Relaxed structures from a DFT study of phenol adsorbed on TiN(111), with a full layer of NH in the places of the next N

They can include metastable forms and reference structures, such as a clean host or a free molecule. Learned potentials proposed many of the starting structures, and made any amorphous part.

A slab (C6H18N48O13Ti48), relaxed in r2SCAN+rVV10 with the first 48 atoms held:
133
Lattice="10.3475 0 0 -5.1737 8.9612 0 0 0 31" pbc="T T F"
O 1.725 0 5
O 6.898 0 5
O -0.862 1.494 5
O 4.311 1.494 5
O 1.725 2.987 5
O 6.898 2.987 5
O -0.862 4.481 5
O 4.311 4.481 5
O -3.449 5.974 5
O 1.725 5.974 5
O -0.862 7.468 5
O 4.311 7.468 5
Ti 3.449 0 5.95
Ti 8.623 0 5.95
Ti 0.862 1.494 5.95
Ti 6.036 1.494 5.95
Ti -1.725 2.987 5.95
Ti 3.449 2.987 5.95
Ti 0.862 4.481 5.95
Ti 6.036 4.481 5.95
Ti -1.725 5.974 5.95
Ti 3.449 5.974 5.95
Ti -4.311 7.468 5.95
Ti 0.862 7.468 5.95
N 0 0 7.17
N 5.174 0 7.17
N 2.587 1.494 7.17
N 7.761 1.494 7.17
N 0 2.987 7.17
N 5.174 2.987 7.17
N -2.587 4.481 7.17
N 2.587 4.481 7.17
N 0 5.974 7.17
N 5.174 5.974 7.17
N -2.587 7.468 7.17
N 2.587 7.468 7.17
Ti 1.725 0 8.389
Ti 6.898 0 8.389
Ti -0.862 1.494 8.389
Ti 4.311 1.494 8.389
Ti 1.725 2.987 8.389
Ti 6.898 2.987 8.389
Ti -0.862 4.481 8.389
Ti 4.311 4.481 8.389
Ti -3.449 5.974 8.389
Ti 1.725 5.974 8.389
Ti -0.862 7.468 8.389
Ti 4.311 7.468 8.389
N 3.449 0.001 9.612
N 8.624 0 9.61
N 0.863 1.493 9.613
N 6.036 1.494 9.608
N -1.724 2.988 9.611
N 3.448 2.986 9.611
N 0.862 4.479 9.612
N 6.036 4.482 9.61
N -1.725 5.975 9.611
N 3.449 5.973 9.609
N -4.311 7.469 9.611
N 0.861 7.468 9.609
Ti 0.003 0.003 10.839
Ti 5.182 0.002 10.834
Ti 2.583 1.496 10.844
Ti 7.76 1.497 10.831
Ti -0.001 2.988 10.839
Ti 5.174 2.986 10.83
Ti -2.584 4.481 10.833
Ti 2.588 4.481 10.834
Ti 0 5.976 10.833
Ti 5.171 5.974 10.832
Ti -2.59 7.471 10.84
Ti 2.585 7.465 10.828
N 6.899 0.001 12.048
N 4.314 1.495 12.049
N 4.311 4.48 12.047
N -3.45 5.976 12.05
N -0.859 7.467 12.048
N 4.314 7.465 12.046
N 1.719 0.002 12.064
N -0.859 1.498 12.052
N 1.722 2.985 12.059
N 6.9 2.987 12.05
N -0.861 4.48 12.053
N 1.725 5.974 12.05
Ti 8.611 0.005 13.247
Ti 3.455 0.003 13.274
Ti 0.869 1.492 13.317
Ti 6.033 1.502 13.287
Ti -1.723 2.985 13.291
Ti 3.457 2.997 13.281
Ti 0.87 4.479 13.287
Ti 6.039 4.489 13.277
Ti -1.716 5.971 13.284
Ti 3.452 5.984 13.282
Ti -4.305 7.468 13.301
Ti 0.862 7.472 13.286
N 5.173 5.973 14.349
N -2.574 7.457 14.337
N 5.173 0.001 14.356
N 2.597 1.495 14.362
N 7.764 1.489 14.355
N 0 2.987 14.367
N 5.175 2.991 14.357
N -2.586 4.48 14.353
N 2.592 4.485 14.357
N 0.003 5.976 14.357
N 2.593 7.474 14.351
N -5.163 8.958 14.38
H -2.534 7.487 15.349
H 4.746 8.897 15.294
H 2.692 1.532 15.372
H 7.726 1.484 15.369
H -0.013 2.993 15.381
H 5.176 3.022 15.371
H 2.617 4.489 15.371
H 7.714 4.498 15.367
H 5.152 5.936 15.363
H -0.001 5.963 15.372
H 2.582 7.435 15.365
H -0.023 8.957 15.37
H 1.229 0.037 16.082
O -3.564 8.673 16.924
C -4.251 7.558 17.316
H 4.153 8.471 17.269
C 4.707 7.555 17.444
H -2.449 6.426 17.52
C -3.53 6.402 17.608
C 4.046 6.386 17.805
H 2.965 6.388 17.892
C 6.151 5.242 17.979
C 4.762 5.222 18.063
H 6.719 4.344 18.194
H 4.246 4.312 18.344

A slab (C6H18N48O13Ti48), relaxed in r2SCAN+rVV10 with the first 48 atoms held:
133
Lattice="10.3475 0 0 -5.1737 8.9612 0 0 0 31" pbc="T T F"
O 1.725 0 5
O 6.898 0 5
O -0.862 1.494 5
O 4.311 1.494 5
O 1.725 2.987 5
O 6.898 2.987 5
O -0.862 4.481 5
O 4.311 4.481 5
O -3.449 5.974 5
O 1.725 5.974 5
O -0.862 7.468 5
O 4.311 7.468 5
Ti 3.449 0 5.95
Ti 8.623 0 5.95
Ti 0.862 1.494 5.95
Ti 6.036 1.494 5.95
Ti -1.725 2.987 5.95
Ti 3.449 2.987 5.95
Ti 0.862 4.481 5.95
Ti 6.036 4.481 5.95
Ti -1.725 5.974 5.95
Ti 3.449 5.974 5.95
Ti -4.311 7.468 5.95
Ti 0.862 7.468 5.95
N 0 0 7.17
N 5.174 0 7.17
N 2.587 1.494 7.17
N 7.761 1.494 7.17
N 0 2.987 7.17
N 5.174 2.987 7.17
N -2.587 4.481 7.17
N 2.587 4.481 7.17
N 0 5.974 7.17
N 5.174 5.974 7.17
N -2.587 7.468 7.17
N 2.587 7.468 7.17
Ti 1.725 0 8.389
Ti 6.898 0 8.389
Ti -0.862 1.494 8.389
Ti 4.311 1.494 8.389
Ti 1.725 2.987 8.389
Ti 6.898 2.987 8.389
Ti -0.862 4.481 8.389
Ti 4.311 4.481 8.389
Ti -3.449 5.974 8.389
Ti 1.725 5.974 8.389
Ti -0.862 7.468 8.389
Ti 4.311 7.468 8.389
N 3.448 0 9.611
N 8.624 0.001 9.611
N 0.862 1.493 9.612
N 6.037 1.495 9.609
N -1.725 2.988 9.61
N 3.449 2.987 9.609
N 0.862 4.48 9.61
N 6.036 4.482 9.612
N -1.726 5.974 9.611
N 3.451 5.974 9.611
N -4.311 7.468 9.613
N 0.863 7.468 9.608
Ti 0.002 0.001 10.841
Ti 5.18 0.001 10.827
Ti 2.585 1.496 10.837
Ti 7.761 1.496 10.831
Ti -0.003 2.989 10.834
Ti 5.17 2.985 10.832
Ti -2.587 4.483 10.839
Ti 2.587 4.479 10.831
Ti 0.006 5.977 10.83
Ti 5.176 5.977 10.843
Ti -2.592 7.468 10.841
Ti 2.584 7.468 10.831
N 6.896 0 12.049
N 4.313 1.496 12.046
N -0.861 4.479 12.049
N 4.311 4.48 12.049
N 1.723 5.975 12.049
N -0.858 7.467 12.041
N -0.862 1.495 12.051
N 1.724 2.987 12.053
N 6.898 2.987 12.05
N -3.452 5.979 12.064
N 4.318 7.469 12.055
N -3.455 8.96 12.059
Ti 3.454 0.016 13.252
Ti 8.618 -0.001 13.271
Ti 0.871 1.495 13.297
Ti 6.035 1.5 13.283
Ti -1.722 2.981 13.29
Ti 3.453 3.003 13.287
Ti 0.861 4.485 13.282
Ti 6.042 4.484 13.286
Ti -1.721 5.965 13.274
Ti 3.443 5.984 13.269
Ti -4.301 7.47 13.331
Ti 0.854 7.474 13.29
N -2.582 4.471 14.349
N 5.165 0 14.355
N 10.343 0.003 14.365
N 2.593 1.496 14.352
N 7.76 1.49 14.354
N 0 2.987 14.359
N 5.172 2.989 14.358
N 2.589 4.487 14.354
N -0.004 5.978 14.358
N 5.169 5.971 14.369
N -2.574 7.461 14.358
N 2.585 7.469 14.351
H -2.252 7.613 15.308
H 5.161 0.012 15.37
H 10.199 0.025 15.368
H 2.647 1.493 15.365
H 7.74 1.48 15.368
H -0.012 2.988 15.373
H 5.183 2.986 15.373
H -2.579 4.473 15.364
H 2.566 4.48 15.369
H 4.971 5.864 15.359
H -0.018 5.959 15.373
H 2.566 7.457 15.365
H -3.604 6.406 15.992
H -3.641 8.687 16.447
O -3.473 6.056 16.895
C -3.24 8.405 17.414
C -3.112 7.054 17.743
H 2.222 1.464 18.063
C 2.326 0.416 18.328
C -2.607 6.69 18.99
H -2.518 5.637 19.231
C 2.836 0.059 19.57
C -2.226 7.671 19.893
H 3.138 0.82 20.278
H -1.833 7.378 20.86

A slab (C6H18N48O13Ti48), relaxed in r2SCAN+rVV10 with the first 48 atoms held:
133
Lattice="10.3475 0 0 -5.1737 8.9612 0 0 0 31" pbc="T T F"
O 1.725 0 5
O 6.898 0 5
O -0.862 1.494 5
O 4.311 1.494 5
O 1.725 2.987 5
O 6.898 2.987 5
O -0.862 4.481 5
O 4.311 4.481 5
O -3.449 5.974 5
O 1.725 5.974 5
O -0.862 7.468 5
O 4.311 7.468 5
Ti 3.449 0 5.95
Ti 8.623 0 5.95
Ti 0.862 1.494 5.95
Ti 6.036 1.494 5.95
Ti -1.725 2.987 5.95
Ti 3.449 2.987 5.95
Ti 0.862 4.481 5.95
Ti 6.036 4.481 5.95
Ti -1.725 5.974 5.95
Ti 3.449 5.974 5.95
Ti -4.311 7.468 5.95
Ti 0.862 7.468 5.95
N 0 0 7.17
N 5.174 0 7.17
N 2.587 1.494 7.17
N 7.761 1.494 7.17
N 0 2.987 7.17
N 5.174 2.987 7.17
N -2.587 4.481 7.17
N 2.587 4.481 7.17
N 0 5.974 7.17
N 5.174 5.974 7.17
N -2.587 7.468 7.17
N 2.587 7.468 7.17
Ti 1.725 0 8.389
Ti 6.898 0 8.389
Ti -0.862 1.494 8.389
Ti 4.311 1.494 8.389
Ti 1.725 2.987 8.389
Ti 6.898 2.987 8.389
Ti -0.862 4.481 8.389
Ti 4.311 4.481 8.389
Ti -3.449 5.974 8.389
Ti 1.725 5.974 8.389
Ti -0.862 7.468 8.389
Ti 4.311 7.468 8.389
N 3.449 0.001 9.612
N 8.623 0.001 9.61
N 0.863 1.494 9.612
N 6.036 1.494 9.608
N -1.723 2.988 9.611
N 3.448 2.987 9.611
N 0.862 4.48 9.613
N 6.037 4.481 9.61
N -1.725 5.975 9.611
N 3.449 5.974 9.608
N -4.311 7.469 9.611
N 0.861 7.468 9.609
Ti 0.003 0.005 10.838
Ti 5.181 0.003 10.834
Ti 2.583 1.496 10.843
Ti 7.759 1.497 10.832
Ti 0 2.988 10.84
Ti 5.175 2.986 10.831
Ti -2.585 4.482 10.835
Ti 2.588 4.483 10.834
Ti -0.001 5.976 10.834
Ti 5.17 5.973 10.831
Ti -2.589 7.471 10.84
Ti 2.585 7.465 10.827
N 6.898 0.001 12.048
N 4.313 1.495 12.049
N 4.311 4.482 12.048
N -3.449 5.974 12.05
N -0.86 7.468 12.049
N 4.313 7.465 12.042
N 1.72 0.004 12.063
N -0.858 1.498 12.053
N 1.721 2.984 12.059
N 6.899 2.988 12.052
N -0.862 4.481 12.054
N 1.725 5.975 12.051
Ti 8.612 0.008 13.249
Ti 3.454 0.002 13.277
Ti 0.867 1.49 13.325
Ti 6.031 1.504 13.288
Ti -1.724 2.986 13.289
Ti 3.454 2.999 13.274
Ti 0.87 4.481 13.287
Ti 6.038 4.491 13.281
Ti -1.716 5.973 13.289
Ti 3.452 5.986 13.284
Ti -4.303 7.466 13.288
Ti 0.864 7.474 13.286
N -2.576 7.457 14.34
N 5.173 0.003 14.357
N 2.595 1.494 14.367
N 7.762 1.491 14.353
N -0.001 2.989 14.367
N 5.172 2.991 14.357
N -2.587 4.481 14.356
N 2.591 4.485 14.355
N 0.004 5.976 14.358
N 5.17 5.979 14.354
N 2.593 7.476 14.351
N -5.167 8.957 14.367
H 4.793 8.802 15.292
H 7.732 1.472 15.367
H 2.737 1.572 15.369
H -0.013 3.004 15.381
H 5.169 3.013 15.372
H 2.614 4.498 15.37
H 7.729 4.485 15.37
H 0.005 5.97 15.372
H 5.163 5.957 15.369
H 2.599 7.439 15.365
H -2.564 7.499 15.353
H -0.022 8.952 15.372
H 1.316 0.208 16.083
O -3.522 8.777 16.914
H 9.396 0.169 17.297
C -4.412 7.837 17.35
C 4.577 8.123 17.493
H -2.877 6.366 17.565
C 6.411 6.567 17.669
C 3.696 7.125 17.894
H 2.641 7.353 17.996
C 5.525 5.579 18.08
C 4.163 5.846 18.178
H 5.9 4.589 18.313
H 3.474 5.07 18.489

A slab (C6H18N48O13Ti48), relaxed in r2SCAN+rVV10 with the first 48 atoms held:
133
Lattice="10.3475 0 0 -5.1737 8.9612 0 0 0 31" pbc="T T F"
O 1.725 0 5
O 6.898 0 5
O -0.862 1.494 5
O 4.311 1.494 5
O 1.725 2.987 5
O 6.898 2.987 5
O -0.862 4.481 5
O 4.311 4.481 5
O -3.449 5.974 5
O 1.725 5.974 5
O -0.862 7.468 5
O 4.311 7.468 5
Ti 3.449 0 5.95
Ti 8.623 0 5.95
Ti 0.862 1.494 5.95
Ti 6.036 1.494 5.95
Ti -1.725 2.987 5.95
Ti 3.449 2.987 5.95
Ti 0.862 4.481 5.95
Ti 6.036 4.481 5.95
Ti -1.725 5.974 5.95
Ti 3.449 5.974 5.95
Ti -4.311 7.468 5.95
Ti 0.862 7.468 5.95
N 0 0 7.17
N 5.174 0 7.17
N 2.587 1.494 7.17
N 7.761 1.494 7.17
N 0 2.987 7.17
N 5.174 2.987 7.17
N -2.587 4.481 7.17
N 2.587 4.481 7.17
N 0 5.974 7.17
N 5.174 5.974 7.17
N -2.587 7.468 7.17
N 2.587 7.468 7.17
Ti 1.725 0 8.389
Ti 6.898 0 8.389
Ti -0.862 1.494 8.389
Ti 4.311 1.494 8.389
Ti 1.725 2.987 8.389
Ti 6.898 2.987 8.389
Ti -0.862 4.481 8.389
Ti 4.311 4.481 8.389
Ti -3.449 5.974 8.389
Ti 1.725 5.974 8.389
Ti -0.862 7.468 8.389
Ti 4.311 7.468 8.389
N 3.449 -0.001 9.611
N 8.623 0 9.608
N 0.863 1.493 9.609
N 6.035 1.495 9.611
N -1.725 2.988 9.61
N 3.451 2.987 9.612
N 0.864 4.481 9.608
N 6.036 4.481 9.613
N -1.726 5.974 9.611
N 3.45 5.974 9.611
N -4.312 7.467 9.612
N 0.862 7.468 9.61
Ti -0.005 0.007 10.834
Ti 5.173 0.002 10.834
Ti 2.588 1.494 10.834
Ti 7.76 1.491 10.831
Ti 0.005 2.988 10.828
Ti 5.176 2.986 10.841
Ti 2.586 4.482 10.833
Ti 7.758 4.482 10.838
Ti 0.003 5.973 10.831
Ti 5.175 5.97 10.843
Ti -2.587 7.465 10.841
Ti 2.589 7.47 10.83
N 1.724 0.003 12.048
N -0.862 1.494 12.048
N -0.861 4.484 12.043
N 1.725 5.974 12.047
N -0.862 7.467 12.05
N 4.309 7.469 12.049
N 6.899 0.001 12.05
N 4.312 1.495 12.054
N 1.725 2.988 12.05
N 6.893 2.988 12.052
N 4.316 4.48 12.058
N 6.899 5.968 12.063
Ti -1.719 2.977 13.246
Ti 3.454 0.013 13.287
Ti 0.863 1.495 13.285
Ti 6.042 1.499 13.29
Ti 3.452 2.998 13.287
Ti 0.858 4.481 13.283
Ti 6.043 4.49 13.322
Ti -1.721 5.986 13.294
Ti 3.443 5.978 13.279
Ti -4.309 7.475 13.275
Ti 0.859 7.468 13.277
Ti 3.449 8.957 13.287
N -0.009 2.99 14.35
N -2.582 7.484 14.338
N 5.175 0.001 14.354
N 2.584 1.497 14.357
N 7.764 1.498 14.354
N 5.174 2.986 14.366
N -2.589 4.491 14.374
N 2.582 4.484 14.356
N 0.001 5.971 14.351
N 5.17 5.982 14.363
N 2.585 7.466 14.357
N -5.174 8.96 14.356
H -2.289 4.171 15.29
H 2.577 1.491 15.372
H 7.774 1.463 15.368
H 0.01 2.997 15.364
H 5.158 2.964 15.38
H 2.544 4.492 15.37
H 0.023 5.967 15.366
H 5.056 6.046 15.37
H 2.545 7.442 15.371
H -2.643 7.482 15.35
H -0.003 8.91 15.368
H 5.175 8.935 15.371
H 7.032 5.507 16.079
O -3.19 6 16.916
H -1.886 3.711 17.281
C -1.893 5.859 17.32
C -1.296 4.605 17.456
H -1.644 7.973 17.521
C -1.16 7.007 17.616
C 0.041 4.51 17.827
H 0.501 3.532 17.923
C 0.171 6.902 17.998
C 0.784 5.656 18.09
H 0.737 7.801 18.216
H 1.825 5.58 18.379

A slab (C6H18N48O13Ti48), relaxed in rev-vdW-DF2 with the first 48 atoms held:
133
Lattice="10.362 0 0 -5.181 8.9737 0 0 0 31.0434" pbc="T T F"
O 1.727 0 5.007
O 6.908 0 5.007
O -0.863 1.496 5.007
O 4.317 1.496 5.007
O 1.727 2.991 5.007
O 6.908 2.991 5.007
O -0.863 4.487 5.007
O 4.317 4.487 5.007
O -3.454 5.982 5.007
O 1.727 5.982 5.007
O -0.863 7.479 5.007
O 4.317 7.479 5.007
Ti 3.454 0 5.958
Ti 8.635 0 5.958
Ti 0.863 1.496 5.958
Ti 6.045 1.496 5.958
Ti -1.727 2.991 5.958
Ti 3.454 2.991 5.958
Ti 0.863 4.487 5.958
Ti 6.045 4.487 5.958
Ti -1.727 5.982 5.958
Ti 3.454 5.982 5.958
Ti -4.317 7.479 5.958
Ti 0.863 7.479 5.958
N 0 0 7.18
N 5.181 0 7.18
N 2.591 1.496 7.18
N 7.772 1.496 7.18
N 0 2.991 7.18
N 5.181 2.991 7.18
N -2.591 4.487 7.18
N 2.591 4.487 7.18
N 0 5.982 7.18
N 5.181 5.982 7.18
N -2.591 7.479 7.18
N 2.591 7.479 7.18
Ti 1.727 0 8.401
Ti 6.908 0 8.401
Ti -0.863 1.496 8.401
Ti 4.317 1.496 8.401
Ti 1.727 2.991 8.401
Ti 6.908 2.991 8.401
Ti -0.863 4.487 8.401
Ti 4.317 4.487 8.401
Ti -3.454 5.982 8.401
Ti 1.727 5.982 8.401
Ti -0.863 7.479 8.401
Ti 4.317 7.479 8.401
N 8.635 0 9.621
N 0.864 1.496 9.621
N 6.044 1.497 9.623
N -1.727 2.993 9.624
N 3.456 2.993 9.624
N 0.865 4.487 9.623
N 6.045 4.488 9.626
N -1.728 5.982 9.625
N 3.455 5.983 9.624
N -4.318 7.478 9.625
N 0.863 7.478 9.624
N -1.727 8.973 9.624
Ti -0.004 0.008 10.848
Ti 5.182 0.004 10.848
Ti 2.591 1.498 10.847
Ti 7.77 1.494 10.845
Ti 0.004 2.993 10.846
Ti 2.592 4.489 10.85
Ti 2.592 7.48 10.846
Ti 5.183 2.99 10.854
Ti -2.591 4.489 10.856
Ti 0.002 5.981 10.851
Ti 5.184 5.98 10.858
Ti -2.59 7.475 10.856
N 1.727 0.004 12.061
N 6.908 0.002 12.066
N -0.864 1.497 12.064
N 4.319 1.499 12.067
N 1.728 2.993 12.067
N 6.904 2.992 12.067
N -0.863 4.491 12.066
N 4.32 4.487 12.072
N -3.451 5.977 12.081
N 1.727 5.983 12.065
N -0.864 7.474 12.067
N 4.315 7.48 12.064
Ti 3.462 0.012 13.291
Ti 8.637 -0.001 13.299
Ti 0.87 1.494 13.298
Ti 6.051 1.501 13.307
Ti -1.717 2.981 13.264
Ti 3.458 3 13.3
Ti 0.86 4.487 13.302
Ti 6.042 4.497 13.326
Ti -1.728 5.987 13.328
Ti 3.446 5.989 13.298
Ti -4.317 7.484 13.288
Ti 0.86 7.482 13.293
N 0.003 0 14.381
N 5.182 0.002 14.38
N 2.59 1.496 14.381
N 7.776 1.503 14.383
N -0.005 2.993 14.379
N 5.182 2.992 14.392
N 2.586 4.49 14.382
N 7.763 4.498 14.417
N 0.004 5.986 14.375
N 5.171 5.992 14.381
N -2.587 7.497 14.361
N 2.589 7.48 14.381
H 7.95 4.069 15.329
H 2.601 1.485 15.405
H 7.778 1.452 15.406
H 0.024 2.953 15.401
H 5.17 2.972 15.416
H 2.581 4.494 15.406
H 0.016 5.988 15.399
H 5.119 6.048 15.402
H 2.553 7.471 15.405
H -2.629 7.559 15.38
H -0.017 8.932 15.404
H 5.18 8.945 15.405
H -3.177 5.52 16.107
O -3.26 6.023 16.958
H -1.199 4.323 17.172
C -2.009 6.307 17.443
C -0.993 5.345 17.498
C -1.757 7.606 17.901
H -2.563 8.341 17.864
H 1.064 4.941 17.992
C 0.275 5.696 17.963
C 0.537 6.998 18.393
C -0.489 7.946 18.371
H -0.299 8.964 18.717
H 1.53 7.268 18.756

A slab (C6H18N48O13Ti48), relaxed in vdW-DF2 with the first 48 atoms held:
133
Lattice="10.6041 0 0 -5.3021 9.1834 0 0 0 31.7688" pbc="T T F"
O 1.768 0 5.124
O 7.069 0 5.124
O -0.883 1.531 5.124
O 4.418 1.531 5.124
O 1.768 3.061 5.124
O 7.069 3.061 5.124
O -0.883 4.592 5.124
O 4.418 4.592 5.124
O -3.535 6.122 5.124
O 1.768 6.122 5.124
O -0.883 7.653 5.124
O 4.418 7.653 5.124
Ti 3.534 0 6.098
Ti 8.837 0 6.098
Ti 0.883 1.531 6.098
Ti 6.186 1.531 6.098
Ti -1.768 3.061 6.098
Ti 3.534 3.061 6.098
Ti 0.883 4.592 6.098
Ti 6.186 4.592 6.098
Ti -1.768 6.122 6.098
Ti 3.534 6.122 6.098
Ti -4.418 7.653 6.098
Ti 0.883 7.653 6.098
N 0 0 7.348
N 5.302 0 7.348
N 2.651 1.531 7.348
N 7.953 1.531 7.348
N 0 3.061 7.348
N 5.302 3.061 7.348
N -2.651 4.592 7.348
N 2.651 4.592 7.348
N 0 6.122 7.348
N 5.302 6.122 7.348
N -2.651 7.653 7.348
N 2.651 7.653 7.348
Ti 1.768 0 8.597
Ti 7.069 0 8.597
Ti -0.883 1.531 8.597
Ti 4.418 1.531 8.597
Ti 1.768 3.061 8.597
Ti 7.069 3.061 8.597
Ti -0.883 4.592 8.597
Ti 4.418 4.592 8.597
Ti -3.535 6.122 8.597
Ti 1.768 6.122 8.597
Ti -0.883 7.653 8.597
Ti 4.418 7.653 8.597
N 3.535 0 9.848
N 8.837 0 9.848
N 0.884 1.53 9.848
N 6.186 1.532 9.848
N -1.767 3.061 9.847
N 3.535 3.061 9.848
N 0.884 4.592 9.847
N 6.185 4.593 9.848
N -1.767 6.123 9.847
N 3.535 6.123 9.848
N -4.419 7.653 9.848
N 0.884 7.654 9.847
Ti 0 0.001 11.105
Ti 5.303 0.002 11.103
Ti 2.652 1.532 11.104
Ti 7.953 1.531 11.102
Ti 0.002 3.061 11.1
Ti 5.301 3.062 11.104
Ti -2.652 4.593 11.101
Ti 2.652 4.592 11.103
Ti 0.003 6.125 11.101
Ti 5.302 6.124 11.105
Ti -2.652 7.654 11.104
Ti 2.652 7.655 11.104
N 1.767 0 12.348
N 7.069 0 12.348
N -0.883 1.53 12.345
N 4.418 1.531 12.347
N 1.768 3.061 12.346
N 7.068 3.06 12.344
N -0.883 4.592 12.339
N 4.418 4.591 12.347
N -3.536 6.123 12.347
N 1.767 6.123 12.346
N -0.883 7.654 12.344
N 4.419 7.654 12.349
Ti 3.536 0.004 13.614
Ti 8.838 0.002 13.616
Ti 0.886 1.536 13.617
Ti 6.189 1.534 13.617
Ti -1.763 3.062 13.605
Ti 3.536 3.066 13.617
Ti 0.884 4.594 13.613
Ti 6.19 4.595 13.617
Ti -1.766 6.127 13.61
Ti 3.533 6.125 13.611
Ti -4.414 7.656 13.625
Ti 0.883 7.655 13.618
N 0 0.001 14.7
N 5.301 0 14.697
N 2.652 1.532 14.697
N 7.955 1.533 14.694
N -0.002 3.063 14.69
N 5.304 3.063 14.699
N -2.647 4.591 14.678
N 2.65 4.593 14.697
N -0.002 6.121 14.688
N 5.303 6.122 14.701
N -2.648 7.654 14.691
N 2.65 7.652 14.698
H -0.001 0.012 15.72
H 2.648 1.517 15.716
H 7.963 1.542 15.714
H 5.295 3.049 15.719
H -0.022 3.075 15.709
H -2.622 4.56 15.695
H 2.63 4.585 15.716
H -0.021 6.096 15.707
H 5.258 6.103 15.721
H 2.643 7.649 15.717
H -2.622 7.65 15.711
H -0.012 9.178 15.716
H -3.773 6.696 17.822
O -2.842 6.92 17.989
H 6.828 4.386 18.061
C 7.906 4.481 18.14
C -2.102 5.749 18.119
C -0.711 5.882 18.22
H -0.272 6.872 18.203
H 8.247 2.362 18.261
C -1.893 3.341 18.253
C -0.502 3.461 18.346
C 0.082 4.736 18.333
H 0.119 2.578 18.431
H 1.158 4.839 18.403
